Relaxed structures from a DFT study of these cases:
- an O vacancy with added H near the interface of orthorhombic Hf0.5Zr0.5O2(100) on amorphous SiO2
- an O vacancy near the interface of orthorhombic Hf0.5Zr0.5O2(100) on amorphous SiO2

They can include metastable forms and reference structures, such as a clean host or a free molecule. Learned potentials proposed many of the starting structures, and made any amorphous part.

A periodic cell (HHf25O174Si37Zr25, net moment 1 μB), relaxed in r2SCAN:
262
Lattice="11.3069 0 0 0.0483 11.343 0 0 0 25.8547" pbc="T T T"
O 9.672 8.001 0.017
O 11.174 10.278 0.034
O 6.717 1.075 0.148
O 2.866 6.011 0.154
O 4.942 7.637 0.182
O 9.293 1.886 0.28
O 0.333 6.791 0.315
O 7.253 8.838 0.255
O 4.861 4.11 0.388
O 2.437 10.92 0.354
Zr 2.415 1.853 0.95
Zr 9.101 4.128 0.947
Hf 1.078 4.976 0.939
Hf 3.542 9.286 0.99
Zr 11.275 8.617 1.2
Zr 4.637 5.838 1.284
Zr 6.819 10.701 1.259
Hf 10.456 0.622 1.435
Hf 5.898 2.782 1.354
Hf 8.217 7.405 1.413
O 8.783 10.746 1.743
O 4.245 1.594 1.774
O 10.908 3.679 1.815
O 6.587 6.203 1.842
O 1.852 8.463 1.856
O 7.681 3.322 2.421
O 2.024 3.424 2.428
O 5.281 10.095 2.356
O 0.937 1.094 2.456
O 8.885 5.617 2.59
O 4.153 7.904 2.576
O 9.893 7.939 2.58
O 6.479 1.015 2.74
O 3.208 5.596 2.669
O 11.023 10.254 2.68
O 0.681 6.116 2.921
O 5.286 4.039 2.986
O 7.455 8.698 2.988
O 3.003 10.73 3.045
O 9.783 1.62 3.111
Zr 4.583 0.51 3.619
Zr 0.274 2.861 3.614
Zr 2.41 7.34 3.603
Zr 7.046 5.127 3.657
Zr 9.262 9.718 3.727
Hf 5.569 8.584 3.881
Hf 7.943 1.826 4.005
Hf 3.435 4.099 4.035
Hf 10.308 6.303 4.022
Hf 1.248 10.89 3.981
O 3.494 2 4.447
O 5.817 6.574 4.426
O 10.339 4.236 4.505
O 1.165 8.79 4.461
O 8.067 11.101 4.542
O 0.51 1.293 5.034
O 5.126 10.331 5.024
O 7.314 3.568 5.051
O 2.74 5.827 5.131
O 3.774 8.146 5.131
O 9.536 8.111 5.091
O 1.688 3.562 5.235
O 8.492 5.817 5.234
O 6.168 1.35 5.321
O 10.701 10.404 5.274
O 4.721 4.284 5.683
O 0.169 6.523 5.731
O 6.982 8.795 5.749
O 2.49 11.086 5.705
O 9.152 2.001 5.76
H 6.144 8.444 6.211
Zr 2.319 1.807 6.288
Zr 9.131 4.058 6.302
Zr 4.587 6.438 6.258
Zr 0.091 8.649 6.266
Zr 6.863 11.016 6.32
Hf 10.378 0.642 6.624
Hf 3.673 9.677 6.598
Hf 5.857 2.937 6.662
Hf 1.393 5.147 6.668
Hf 8.252 7.344 6.659
O 6.482 6.229 7.118
O 1.926 8.575 7.125
O 4.158 1.754 7.173
O 10.974 3.961 7.157
O 8.687 10.844 7.186
O 0.842 1.137 7.605
O 5.444 10.239 7.645
O 7.637 3.452 7.729
O 3.164 5.676 7.728
O 9.953 7.953 7.688
O 11.042 10.237 7.835
O 2.014 3.403 7.943
O 8.839 5.683 7.859
O 4.258 8.022 7.884
O 6.549 1.179 7.972
O 7.544 8.537 8.341
O 9.777 1.775 8.428
O 5.25 3.964 8.434
O 0.77 6.256 8.361
O 3.084 10.836 8.365
Zr 6.943 5.247 8.918
Zr 2.513 7.443 8.897
Zr 9.226 9.756 8.906
Zr 4.753 0.666 8.965
Zr 0.196 2.904 8.961
Hf 1.237 10.841 9.146
Hf 10.249 6.439 9.227
Hf 5.72 8.721 9.301
Hf 7.946 1.959 9.365
Hf 3.43 4.085 9.353
O 5.689 6.63 9.69
O 1.211 8.785 9.655
O 10.327 4.374 9.838
O 3.542 1.99 9.988
O 8.291 11.3 9.973
O 0.65 1.231 10.114
O 5.177 10.488 10.25
O 2.732 5.857 10.293
O 9.625 8.183 10.264
O 7.313 3.728 10.43
O 8.426 6.005 10.414
O 10.727 10.411 10.375
O 6.198 1.484 10.634
O 1.617 3.57 10.639
O 3.912 8.238 10.567
O 7.038 8.974 10.948
O 11.332 6.572 11.049
O 4.669 4.325 11.062
O 2.273 10.853 11.127
O 9.178 2.229 11.154
Zr 2.197 1.576 11.52
Zr 9.053 4.307 11.514
Zr 4.465 6.436 11.475
Zr 0.157 8.704 11.469
Hf 10.015 0.44 11.684
Zr 6.761 10.99 11.688
Hf 1.252 5.287 11.883
Hf 8.259 7.59 11.854
Hf 5.916 3.074 12.119
O 6.404 6.416 12.169
O 1.854 8.252 12.306
Hf 3.374 9.538 12.325
O 10.879 4.016 12.535
O 0.288 1.505 12.622
O 8.486 11.132 12.603
O 3.025 5.83 12.869
O 9.913 8.214 12.906
O 3.49 0.999 12.972
O 8.797 5.84 13.014
O 10.999 10.362 12.967
O 6.104 1.294 13.148
O 5.194 10.409 13.101
O 7.461 3.841 13.244
O 4.633 7.779 13.209
O 1.908 3.301 13.283
Si 0.294 2.892 13.429
O 7.312 8.329 13.545
O 4.545 3.438 13.593
Si 6.127 7.28 13.587
Si 4.814 0.524 13.794
O 0.812 5.875 13.807
Si 10.358 9.31 14.041
Si 7.826 5.183 14.163
O 2.726 9.887 14.193
Si 3.175 3.525 14.404
Si 2.291 6.141 14.358
O 6.506 6.061 14.633
O 0.328 8.743 14.839
O 11.052 2.696 14.885
O 9.223 9.627 15.149
O 2.9 4.897 15.206
O 2.557 7.462 15.222
Si 1.899 8.949 15.199
O 4.774 0.681 15.421
O 2.862 2.353 15.483
O 8.706 4.988 15.499
O 0.37 0.289 15.98
Si 11.073 1.764 16.204
Si 4.103 1.833 16.378
O 5.053 3.157 16.547
O 9.534 7.36 16.452
O 9.518 1.571 16.599
Si 9.23 8.95 16.638
Si 9.424 5.773 16.735
O 1.811 9.562 16.718
O 10.817 5.009 17.06
Si 0.565 10.497 17.157
O 0.553 2.624 17.325
O 7.498 3.07 17.318
O 7.803 9.147 17.432
O 10.47 9.682 17.408
Si 6.041 3.579 17.757
O 3.674 1.395 17.885
Si 8.699 2.161 17.857
Si 11.088 3.803 18.126
O 8.643 5.574 18.12
O 6.1 5.155 18.153
O 0.87 11.338 18.509
O 8.075 0.927 18.679
O 9.734 3.087 18.705
Si 7.084 8.91 18.897
Si 7.342 5.806 19.011
O 5.568 2.739 19.056
O 5.468 9.058 19.176
O 0.664 4.318 19.348
O 7.316 7.377 19.306
Si 4.255 1.844 19.352
O 1.269 6.897 19.689
O 7.795 9.948 19.913
Si 8.445 0.055 19.983
Si 0.318 10.952 19.979
O 4.709 0.528 20.146
O 0.561 9.376 20.081
O 10.069 11.244 20.097
O 3.295 2.66 20.392
O 7.479 5.048 20.425
Si 1.151 5.433 20.377
O 3.089 8.716 20.405
Si 1.552 8.23 20.574
Si 4.696 8.783 20.6
O 2.617 5.097 20.936
O 0.989 0.451 21.135
O 5.074 4.378 21.188
O 7.97 0.874 21.266
O 5.205 7.429 21.335
Si 3.568 3.91 21.427
Si 4.684 0.147 21.725
Si 6.579 4.606 21.69
O 0.162 5.527 21.662
O 5.067 9.921 21.698
O 1.081 7.935 22.102
O 7.198 3.24 22.261
O 3.256 0.4 22.377
Si 7.228 1.647 22.435
Si 1.688 0.657 22.561
O 5.74 1.035 22.567
O 6.505 5.754 22.833
Si 0.447 6.62 22.831
Si 5.472 7.005 22.88
O 3.391 3.669 23.027
O 1.401 2.141 23.143
O 4.088 6.662 23.628
O 10.398 6.791 23.688
O 6.189 8.203 23.727
O 1.205 10.932 23.669
O 8.091 1.395 23.785
O 1.608 6.183 23.853
Si 2.513 2.856 24.127
Si 2.826 6.925 24.643
O 3.307 1.736 24.962
O 2.657 8.463 25.117
Si 5.888 8.669 25.228
Si 7.918 1.912 25.28
Si 10.182 6.458 25.276
Si 1.121 11.111 25.257
O 1.867 3.592 25.476
O 10.674 4.807 25.519
O 7.429 3.416 25.633
O 5.208 10.097 25.587
O 0.583 1.237 25.783
O 8.633 5.913 25.824

A periodic cell (HHf25O174Si37Zr25, charge +1), relaxed in r2SCAN:
262
Lattice="11.3069 0 0 0.0483 11.343 0 0 0 25.8547" pbc="T T T"
O 9.661 8.006 0.018
O 11.163 10.289 0.03
O 6.707 1.093 0.136
O 2.854 6.016 0.162
O 4.917 7.662 0.219
O 9.283 1.884 0.287
O 0.312 6.782 0.33
O 7.234 8.838 0.291
O 4.857 4.116 0.393
O 2.425 10.925 0.358
Zr 2.418 1.851 0.936
Zr 9.101 4.128 0.941
Hf 1.072 4.966 0.91
Hf 3.527 9.296 1.009
Zr 11.275 8.622 1.184
Zr 6.813 10.727 1.242
Hf 5.901 2.787 1.349
Zr 4.63 5.843 1.277
Hf 10.455 0.62 1.429
Hf 8.22 7.407 1.422
O 4.249 1.593 1.768
O 10.906 3.688 1.818
O 8.776 10.73 1.75
O 6.577 6.211 1.853
O 1.842 8.453 1.871
O 7.682 3.327 2.423
O 2.025 3.428 2.425
O 5.31 10.088 2.371
O 0.932 1.099 2.458
O 8.883 5.619 2.595
O 4.132 7.928 2.634
O 9.91 7.94 2.584
O 6.485 1.022 2.733
O 3.217 5.6 2.67
O 11.035 10.25 2.68
O 0.698 6.125 2.946
O 5.287 4.028 3.001
O 3.008 10.73 3.035
O 9.78 1.613 3.113
O 7.48 8.644 3.059
Zr 4.585 0.517 3.61
Zr 0.271 2.863 3.608
Zr 2.391 7.329 3.608
Zr 7.046 5.126 3.652
Zr 9.272 9.722 3.721
Hf 5.585 8.592 3.89
Hf 7.943 1.832 3.997
Hf 3.423 4.092 4.012
Hf 10.302 6.303 4.018
Hf 1.252 10.904 3.977
O 3.483 1.997 4.444
O 10.334 4.236 4.508
O 5.805 6.539 4.453
O 1.234 8.805 4.497
O 8.052 11.086 4.546
O 0.506 1.3 5.04
O 5.118 10.351 5.024
O 7.307 3.574 5.057
O 2.749 5.836 5.132
O 9.522 8.121 5.102
O 1.683 3.574 5.228
O 8.493 5.814 5.235
O 6.163 1.368 5.31
O 3.956 8.109 5.257
O 10.714 10.398 5.269
O 4.68 4.27 5.71
O 0.171 6.538 5.726
O 2.483 11.097 5.71
O 9.141 1.993 5.762
O 6.87 8.74 5.798
Zr 2.315 1.825 6.29
Zr 9.127 4.051 6.303
Zr 4.579 6.352 6.281
Zr 0.092 8.653 6.277
Zr 6.861 11.058 6.313
H 6.246 8.697 6.541
Hf 10.381 0.639 6.626
Hf 3.649 9.708 6.612
Hf 5.858 2.933 6.674
Hf 1.375 5.151 6.668
Hf 8.252 7.331 6.656
O 6.451 6.224 7.104
O 1.946 8.573 7.129
O 4.156 1.742 7.177
O 10.969 3.969 7.16
O 8.68 10.829 7.174
O 0.849 1.132 7.61
O 5.454 10.227 7.635
O 7.634 3.452 7.733
O 3.165 5.672 7.706
O 9.953 7.945 7.685
O 4.319 7.997 7.85
O 11.041 10.232 7.833
O 2.012 3.407 7.94
O 8.82 5.687 7.859
O 6.547 1.183 7.96
O 7.533 8.518 8.324
O 9.778 1.77 8.419
O 5.244 3.964 8.434
O 0.781 6.262 8.359
O 3.091 10.818 8.382
Zr 6.949 5.236 8.94
Zr 2.536 7.451 8.894
Zr 9.219 9.747 8.908
Zr 4.757 0.665 8.98
Zr 0.198 2.898 8.967
Hf 10.254 6.432 9.229
Hf 1.233 10.837 9.158
Hf 5.721 8.713 9.329
Hf 7.954 1.952 9.373
Hf 3.427 4.065 9.372
O 1.218 8.776 9.649
O 5.698 6.618 9.693
O 10.326 4.367 9.834
O 3.538 1.98 9.99
O 8.281 11.291 9.954
O 0.639 1.226 10.125
O 2.737 5.851 10.279
O 9.625 8.174 10.256
O 5.177 10.485 10.255
O 7.314 3.723 10.429
O 8.428 5.995 10.416
O 10.724 10.401 10.372
O 3.915 8.229 10.545
O 6.198 1.479 10.628
O 1.621 3.562 10.64
O 7.05 8.97 10.94
O 11.33 6.563 11.046
O 9.18 2.22 11.148
O 4.669 4.317 11.064
O 2.263 10.847 11.131
Zr 2.194 1.566 11.538
Zr 9.055 4.3 11.523
Zr 4.461 6.426 11.478
Zr 0.162 8.693 11.471
Hf 10.034 0.434 11.69
Zr 6.764 10.986 11.695
Hf 1.252 5.282 11.889
Hf 8.264 7.581 11.861
Hf 5.916 3.069 12.135
O 6.4 6.413 12.165
O 1.864 8.238 12.292
Hf 3.374 9.536 12.343
O 10.883 4.007 12.532
O 0.293 1.5 12.633
O 8.494 11.129 12.592
O 3.028 5.822 12.869
O 9.917 8.207 12.901
O 3.497 0.981 12.97
O 8.795 5.834 13.015
O 11.005 10.35 12.964
O 6.108 1.286 13.147
O 5.203 10.4 13.106
O 7.463 3.838 13.244
O 4.632 7.781 13.197
O 1.912 3.293 13.285
Si 0.297 2.89 13.44
O 7.31 8.328 13.535
O 4.544 3.428 13.593
Si 6.125 7.278 13.584
Si 4.822 0.515 13.803
O 0.816 5.868 13.805
Si 10.361 9.3 14.045
Si 7.826 5.181 14.171
O 2.72 9.88 14.193
Si 3.177 3.515 14.413
Si 2.294 6.133 14.362
O 6.503 6.06 14.629
O 0.333 8.726 14.83
O 11.051 2.697 14.892
O 9.224 9.619 15.145
O 2.903 4.89 15.208
O 2.565 7.457 15.218
Si 1.898 8.94 15.207
O 4.778 0.674 15.424
O 2.865 2.339 15.483
O 8.705 4.988 15.504
O 0.371 0.287 15.978
Si 11.073 1.761 16.212
Si 4.105 1.825 16.387
O 5.05 3.153 16.549
O 9.529 7.358 16.451
O 9.517 1.567 16.6
Si 9.225 8.948 16.642
Si 9.423 5.773 16.743
O 1.807 9.557 16.718
O 10.816 5.007 17.061
Si 0.562 10.496 17.158
O 0.554 2.623 17.329
O 7.496 3.067 17.313
O 7.798 9.148 17.432
O 10.469 9.681 17.404
Si 6.04 3.575 17.761
O 3.674 1.385 17.89
Si 8.696 2.159 17.857
Si 11.085 3.802 18.13
O 8.642 5.573 18.126
O 6.1 5.15 18.159
O 0.87 11.336 18.508
O 8.071 0.925 18.676
O 9.731 3.085 18.704
Si 7.081 8.912 18.901
Si 7.339 5.806 19.017
O 5.568 2.732 19.057
O 5.467 9.063 19.187
O 7.31 7.378 19.304
Si 4.255 1.839 19.356
O 0.66 4.32 19.352
O 1.269 6.901 19.696
O 7.8 9.947 19.915
Si 8.445 0.056 19.981
Si 0.316 10.952 19.978
O 0.556 9.376 20.087
O 10.07 11.255 20.098
O 4.707 0.525 20.155
O 3.294 2.659 20.392
O 7.478 5.059 20.436
Si 1.148 5.435 20.379
O 3.087 8.724 20.416
Si 1.551 8.235 20.578
Si 4.694 8.789 20.61
O 2.613 5.098 20.942
O 0.997 0.452 21.128
O 5.074 4.38 21.185
O 7.967 0.878 21.262
Si 3.569 3.911 21.421
O 5.199 7.434 21.351
Si 4.687 0.148 21.734
Si 6.575 4.612 21.695
O 0.159 5.529 21.666
O 5.07 9.922 21.713
O 1.084 7.938 22.11
O 7.197 3.247 22.269
O 3.26 0.402 22.391
Si 7.227 1.652 22.429
Si 1.69 0.656 22.553
O 5.741 1.04 22.574
O 6.489 5.752 22.849
Si 0.439 6.625 22.83
Si 5.464 7.008 22.892
O 3.396 3.672 23.025
O 1.401 2.138 23.143
O 4.078 6.68 23.651
O 10.389 6.798 23.69
O 1.2 10.933 23.665
O 8.097 1.4 23.781
O 6.185 8.196 23.758
O 1.59 6.19 23.869
Si 2.516 2.855 24.114
Si 2.808 6.936 24.65
O 3.309 1.74 24.963
O 2.63 8.47 25.144
Si 5.875 8.675 25.248
Si 1.114 11.117 25.248
Si 7.917 1.922 25.269
Si 10.17 6.46 25.272
O 1.866 3.591 25.467
O 10.663 4.801 25.506
O 7.431 3.425 25.634
O 5.201 10.108 25.601
O 0.578 1.242 25.785
O 8.628 5.917 25.835

A periodic cell (HHf25O174Si37Zr25, charge +1), relaxed in r2SCAN:
262
Lattice="11.3069 0 0 0.0483 11.343 0 0 0 25.8547" pbc="T T T"
O 11.188 10.285 0.027
O 6.736 1.077 0.151
O 2.875 6.016 0.157
O 4.947 7.661 0.217
O 7.266 8.845 0.246
O 9.31 1.89 0.277
O 0.339 6.784 0.31
O 4.874 4.115 0.399
O 2.45 10.926 0.361
Zr 2.436 1.849 0.931
Zr 9.121 4.128 0.928
Hf 1.093 4.974 0.914
Hf 3.559 9.299 1.03
Zr 11.3 8.616 1.172
Hf 5.922 2.783 1.35
Zr 4.652 5.847 1.276
Zr 6.841 10.702 1.256
Hf 10.474 0.62 1.423
Hf 8.238 7.408 1.389
O 8.807 10.744 1.735
O 4.263 1.597 1.769
O 10.927 3.692 1.813
O 6.604 6.2 1.847
O 1.867 8.455 1.873
O 7.704 3.33 2.422
O 2.043 3.424 2.428
O 5.334 10.099 2.401
O 0.949 1.099 2.454
O 8.913 5.619 2.572
O 4.172 7.933 2.648
O 9.923 7.938 2.552
O 6.499 1.034 2.738
O 3.234 5.6 2.666
O 11.052 10.244 2.679
O 0.719 6.137 2.931
O 5.305 4.027 3.003
O 7.496 8.678 2.965
O 3.022 10.733 3.031
O 9.8 1.626 3.104
Zr 4.608 0.519 3.607
Zr 0.283 2.86 3.596
Zr 7.08 5.12 3.632
Zr 2.428 7.342 3.598
Zr 9.282 9.71 3.709
Hf 5.658 8.612 3.946
Hf 7.963 1.824 4.006
Hf 3.44 4.083 4.001
Hf 10.322 6.321 4
Hf 1.268 10.896 3.973
O 3.501 1.994 4.451
O 10.346 4.252 4.497
O 5.837 6.543 4.462
O 1.252 8.803 4.498
O 8.1 11.11 4.522
O 0.528 1.296 5.031
O 5.08 10.354 5.037
O 7.315 3.567 5.057
O 2.771 5.828 5.126
O 9.586 8.107 5.057
O 1.693 3.574 5.227
O 8.477 5.847 5.206
O 6.196 1.31 5.335
O 3.957 8.103 5.26
O 10.725 10.397 5.268
O 4.7 4.261 5.705
O 0.196 6.525 5.72
O 6.969 8.822 5.675
O 2.487 11.088 5.724
O 9.188 2.025 5.751
Zr 4.595 6.353 6.225
Zr 2.317 1.82 6.279
Zr 9.158 4.092 6.256
Zr 0.089 8.643 6.261
Zr 6.875 10.906 6.28
Hf 10.39 0.646 6.606
Hf 8.13 7.443 6.584
Hf 3.666 9.7 6.611
Hf 5.874 2.892 6.651
Hf 1.399 5.149 6.659
O 6.441 6.223 7.136
O 1.959 8.562 7.126
O 4.153 1.756 7.181
O 10.986 3.975 7.154
O 8.697 10.855 7.173
O 0.847 1.147 7.607
O 9.896 7.973 7.644
O 7.664 3.44 7.714
O 3.196 5.679 7.717
O 5.42 10.269 7.681
O 8.841 5.687 7.808
O 11.061 10.229 7.823
O 2.022 3.414 7.947
O 4.332 7.978 7.894
O 6.546 1.187 7.986
O 0.777 6.283 8.346
O 7.515 8.587 8.33
O 9.789 1.76 8.43
O 5.269 3.959 8.435
O 3.083 10.83 8.389
H 5.072 6.582 8.844
Zr 7.082 5.137 8.858
Zr 2.498 7.473 8.884
Zr 9.237 9.758 8.882
Zr 4.753 0.707 8.965
Zr 0.197 2.909 8.955
Hf 1.229 10.858 9.149
Hf 10.236 6.456 9.181
Hf 5.712 8.857 9.306
Hf 7.962 1.916 9.365
Hf 3.441 4.068 9.367
O 5.654 6.574 9.623
O 1.204 8.792 9.646
O 10.309 4.385 9.814
O 3.542 2.008 10.012
O 8.285 11.287 9.979
O 0.649 1.243 10.121
O 9.622 8.183 10.237
O 2.731 5.866 10.279
O 5.151 10.544 10.288
O 7.326 3.712 10.406
O 8.395 6.01 10.361
O 10.723 10.412 10.367
O 3.95 8.237 10.542
O 1.608 3.58 10.642
O 6.208 1.494 10.657
O 7.025 8.995 10.927
O 11.309 6.569 11.027
O 4.663 4.347 11.079
O 2.245 10.854 11.134
O 9.186 2.227 11.154
Zr 2.183 1.577 11.54
Zr 9.055 4.302 11.494
Zr 4.381 6.439 11.533
Zr 0.158 8.701 11.465
Hf 10.021 0.436 11.687
Zr 6.761 11.008 11.723
Hf 8.251 7.601 11.82
Hf 1.218 5.288 11.881
Hf 5.898 3.072 12.131
O 6.358 6.481 12.086
O 1.877 8.231 12.259
Hf 3.362 9.567 12.342
O 10.866 4.01 12.526
O 0.279 1.5 12.629
O 8.49 11.147 12.616
O 2.989 5.814 12.893
O 9.898 8.216 12.881
O 3.478 0.956 12.976
O 8.763 5.848 12.964
O 11.001 10.348 12.956
O 5.2 10.398 13.123
O 6.088 1.295 13.165
O 7.449 3.847 13.221
O 4.602 7.785 13.227
O 1.891 3.287 13.287
Si 0.276 2.889 13.435
Si 6.115 7.306 13.548
O 7.306 8.345 13.506
O 4.515 3.424 13.59
Si 4.806 0.513 13.816
O 0.775 5.868 13.805
Si 10.342 9.303 14.032
Si 7.815 5.193 14.137
O 2.696 9.871 14.19
Si 3.152 3.507 14.418
Si 2.245 6.122 14.384
O 6.484 6.066 14.564
O 0.311 8.718 14.815
O 11.02 2.7 14.883
O 9.209 9.629 15.133
O 2.86 4.876 15.219
O 2.529 7.448 15.23
Si 1.872 8.936 15.206
O 4.762 0.669 15.436
O 2.848 2.329 15.486
O 8.694 5.015 15.469
O 0.356 0.295 15.971
Si 11.053 1.766 16.207
Si 4.09 1.825 16.393
O 9.52 7.372 16.436
O 5.032 3.157 16.541
O 9.5 1.569 16.602
Si 9.211 8.96 16.631
Si 9.409 5.786 16.721
O 1.783 9.559 16.712
O 10.8 5.017 17.039
Si 0.546 10.507 17.155
O 0.539 2.635 17.315
O 7.483 3.079 17.3
O 7.783 9.156 17.419
O 10.451 9.694 17.396
Si 6.027 3.586 17.749
O 3.665 1.389 17.896
Si 8.681 2.173 17.854
Si 11.074 3.817 18.115
O 6.084 5.163 18.142
O 8.622 5.582 18.098
O 0.812 0.004 18.502
O 8.056 0.945 18.681
O 9.719 3.105 18.693
Si 7.074 8.921 18.892
O 5.561 2.748 19.048
Si 7.327 5.814 19
O 5.461 9.073 19.178
O 0.657 4.339 19.328
O 7.304 7.385 19.294
Si 4.256 1.847 19.358
O 1.275 6.913 19.68
O 7.799 9.954 19.902
Si 8.438 0.066 19.977
Si 0.31 10.961 19.974
O 0.548 9.383 20.073
O 10.064 11.267 20.086
O 4.727 0.538 20.152
O 3.292 2.661 20.394
O 7.472 5.058 20.414
Si 1.158 5.446 20.36
O 3.084 8.745 20.403
Si 1.55 8.247 20.565
Si 4.69 8.8 20.603
O 2.626 5.106 20.912
O 0.992 0.452 21.13
O 5.078 4.378 21.187
O 7.964 0.877 21.265
O 5.189 7.442 21.339
Si 3.569 3.918 21.416
Si 4.695 0.158 21.731
Si 6.581 4.617 21.685
O 0.18 5.532 21.654
O 5.072 9.931 21.706
O 1.088 7.946 22.096
O 7.207 3.254 22.262
O 3.263 0.414 22.374
Si 7.232 1.66 22.432
Si 1.693 0.658 22.551
O 5.744 1.049 22.579
O 6.503 5.768 22.827
Si 0.457 6.629 22.819
Si 5.469 7.018 22.879
O 3.384 3.686 23.018
O 1.402 2.139 23.143
O 4.093 6.679 23.648
O 10.405 6.79 23.673
O 6.18 8.215 23.737
O 1.222 10.929 23.664
O 8.103 1.404 23.78
O 1.61 6.203 23.858
Si 2.518 2.858 24.111
Si 2.826 6.943 24.651
O 3.321 1.743 24.951
O 2.657 8.475 25.152
Si 5.888 8.682 25.236
Si 1.141 11.112 25.248
Si 7.934 1.912 25.274
Si 10.192 6.456 25.256
O 1.879 3.592 25.469
O 10.687 4.802 25.502
O 7.441 3.415 25.636
O 5.215 10.109 25.62
O 0.6 1.238 25.779
O 8.646 5.91 25.808
O 9.687 8.002 25.851
